Relaxed surfaces of GaZnPt2 (I4/mmm)

Miller indices refer to the conventional cell with roughly a = 4.0 Å, c = 7.2 Å. A slab's termination, or an adsorbate's site, needn't be the most stable one. Unless it was free, the lattice is the bulk crystal's, which may come from another functional.

A (112) slab (4 Ga, 8 Pt and 4 Zn atoms), relaxed in RPBE:
16
Lattice="4.6657 0 0 0 5.7493 0 0 0 21.0127" pbc="T T F"
Zn 0.315 2.875 6.926
Ga 0.315 0 7.014
Pt 2.662 1.437 7.219
Pt 2.662 4.312 7.219
Zn 2.959 0 9.39
Pt 0.621 1.436 9.409
Ga 2.969 2.875 9.358
Pt 0.621 4.313 9.409
Pt 3.397 1.439 11.604
Zn 1.059 2.875 11.623
Pt 3.397 4.311 11.604
Ga 1.049 0 11.655
Pt 1.356 1.437 13.794
Pt 1.356 4.312 13.794
Ga 3.703 2.875 13.999
Zn 3.703 0 14.087

A (112) slab with H added as an adsorbate (8 Ga, 1 H, 16 Pt and 8 Zn atoms), relaxed in RPBE with the first 16 atoms held:
33
Lattice="4.6657 5.7493 0 -4.6657 5.7493 0 0 0 21.0127" pbc="T T F"
Zn 0.315 2.875 5.676
Zn 0.315 8.624 5.676
Ga -4.351 5.749 5.764
Ga 0.315 5.749 5.764
Pt -2.003 4.312 5.969
Pt 2.662 4.312 5.969
Pt -2.003 7.187 5.969
Pt 2.662 7.187 5.969
Ga -1.697 2.875 8.108
Zn -1.707 5.749 8.14
Zn 2.959 5.749 8.14
Ga -1.697 8.624 8.108
Pt 0.621 1.436 8.159
Pt 0.621 4.313 8.159
Pt 0.621 7.185 8.159
Pt 0.621 10.063 8.159
Pt 3.377 4.307 10.339
Pt 3.411 7.186 10.345
Zn 1.096 2.889 10.396
Pt -1.178 4.315 10.383
Ga -3.6 5.746 10.399
Ga 1.093 5.74 10.41
Pt -1.248 7.183 10.364
Zn 1.082 8.64 10.359
Pt -3.184 4.313 12.533
Pt -3.263 7.191 12.542
Pt 1.385 7.192 12.527
Ga -0.922 2.825 12.69
Pt 1.625 4.33 12.677
Zn -0.897 5.756 12.774
Ga -0.828 8.642 12.765
Zn 3.848 5.751 12.877
H 1.202 4.439 14.205

A (112) slab with H added as an adsorbate (8 Ga, 1 H, 16 Pt and 8 Zn atoms), relaxed in RPBE with the first 16 atoms held:
33
Lattice="4.6657 5.7493 0 -4.6657 5.7493 0 0 0 21.0127" pbc="T T F"
Zn 0.315 2.875 5.676
Zn 0.315 8.624 5.676
Ga -4.351 5.749 5.764
Ga 0.315 5.749 5.764
Pt -2.003 4.312 5.969
Pt 2.662 4.312 5.969
Pt -2.003 7.187 5.969
Pt 2.662 7.187 5.969
Ga -1.697 2.875 8.108
Zn -1.707 5.749 8.14
Zn 2.959 5.749 8.14
Ga -1.697 8.624 8.108
Pt 0.621 1.436 8.159
Pt 0.621 4.313 8.159
Pt 0.621 7.185 8.159
Pt 0.621 10.063 8.159
Zn 1.089 2.866 10.367
Pt -1.264 4.31 10.355
Pt 3.448 4.316 10.369
Ga -3.569 5.749 10.416
Ga 1.074 5.749 10.391
Pt -1.264 7.189 10.355
Pt 3.448 7.182 10.369
Zn 1.089 8.633 10.367
Pt 1.384 4.282 12.533
Pt 1.384 7.217 12.533
Pt -3.267 4.31 12.628
Pt -3.267 7.188 12.628
Zn 3.619 5.749 12.746
Ga -0.93 2.89 12.761
Zn -0.866 5.749 12.785
Ga -0.93 8.608 12.761
H -3.503 5.749 13.666
